Relaxed structures: Imm2 Cu2SnTe3(010) on P-6m2 WC(10-10)

2 cells of Cu2SnTe3(010) on 6 of WC(10-10), with [001] along [1-210]; the film is strained by −2.3% and −3.8% in the plane and +3.0% along its normal. The learned potential PET-MAD placed the film on the substrate, for up to three pairs of terminations. DFT then relaxed up to 6 Å on each side of the interface, with the rest of the substrate held and the rest of the film rigid, and the same atoms of each slab alone.

The interface (30 C, 8 Cu, 4 Sn, 12 Te and 30 W atoms), relaxed in r2SCAN+rVV10:
84
Lattice="0 5.8098 0 -8.4986 0 0 0 0 38.4" pbc="T T F"
W -5.668 0 7.087
W -2.835 0 7.087
W -0.002 0 7.087
W -5.668 2.905 7.087
W -2.835 2.905 7.087
W -0.002 2.905 7.087
C -7.086 1.452 7.813
C -4.253 1.452 7.813
C -1.42 1.452 7.813
C -7.086 4.357 7.813
C -4.253 4.357 7.813
C -1.42 4.357 7.813
W -5.667 1.453 9.518
W -2.834 1.453 9.518
W -0.002 1.453 9.518
W -5.667 4.357 9.518
W -2.834 4.357 9.518
W -0.002 4.357 9.518
C -7.087 0 10.374
C -4.254 0 10.374
C -1.421 0 10.374
C -7.087 2.905 10.374
C -4.254 2.905 10.374
C -1.421 2.905 10.374
W -5.666 0 12.048
W -2.833 0 12.048
W 0 0 12.048
W -5.666 2.905 12.048
W -2.833 2.905 12.048
W 0 2.905 12.048
C -7.082 1.453 12.886
C -4.249 1.453 12.886
C -1.416 1.453 12.886
C -7.082 4.357 12.886
C -4.249 4.357 12.886
C -1.416 4.357 12.886
W -5.667 1.456 14.56
W -2.831 1.456 14.56
W 0 1.46 14.568
W -5.667 4.354 14.561
W -2.832 4.354 14.561
W 0 4.354 14.561
C -4.249 0.004 15.37
C -7.083 2.908 15.417
C -4.249 2.899 15.392
C -1.415 2.908 15.417
C -7.085 5.809 15.389
C -1.413 5.809 15.389
W 0 0 17.041
W -5.649 0.008 17.051
W -2.849 0.008 17.051
W -5.647 2.893 17.096
W -2.852 2.893 17.096
W 0 2.887 17.103
C -4.249 4.349 17.674
C -4.249 1.448 17.781
C -7.122 1.456 17.8
C -1.376 1.456 17.8
C -7.055 4.364 17.837
C -1.443 4.364 17.837
Cu -4.25 0.286 19.441
Cu 0 1.243 19.388
Te -6.656 5.143 19.808
Te -1.842 5.144 19.807
Te -4.241 1.086 22.099
Te -8.49 1.55 22.106
Sn -6.2 3.217 22.076
Sn -2.281 3.216 22.078
Cu -8.49 0.145 24.323
Cu -4.242 0.043 24.469
Te -6.394 4.57 24.524
Te -2.088 4.57 24.525
Te -8.487 1.681 26.395
Te -4.238 1.681 26.395
Cu -6.362 3.024 26.516
Cu -2.113 3.024 26.516
Te -6.371 4.258 28.743
Te -2.121 4.258 28.743
Sn -8.493 0.312 28.838
Sn -4.244 0.312 28.838
Cu -6.367 2.558 30.588
Cu -2.118 2.558 30.588
Te -8.493 1.456 31.337
Te -4.244 1.456 31.337

The strained slab of Imm2 Cu2SnTe3(010) alone (8 Cu, 4 Sn and 12 Te atoms), relaxed in r2SCAN+rVV10:
24
Lattice="0 5.8098 0 -8.4986 0 0 0 0 25.6" pbc="T T F"
Te -6.357 4.502 6.927
Te -2.108 4.503 6.927
Cu -8.482 5.572 7.721
Cu -4.233 5.572 7.72
Sn -6.357 3.318 9.405
Sn -2.108 3.318 9.405
Te -8.482 1.455 9.559
Te -4.232 1.455 9.558
Cu -8.48 0.211 11.778
Cu -4.231 0.212 11.777
Te -6.355 4.68 11.833
Te -2.106 4.68 11.833
Te -8.478 1.8 13.751
Te -4.229 1.8 13.751
Cu -6.353 3.143 13.872
Cu -2.104 3.143 13.872
Te -6.362 4.377 16.099
Te -2.112 4.377 16.099
Sn -8.485 0.431 16.194
Sn -4.235 0.431 16.194
Cu -6.358 2.677 17.943
Cu -2.109 2.677 17.943
Te -8.484 1.575 18.693
Te -4.235 1.575 18.693
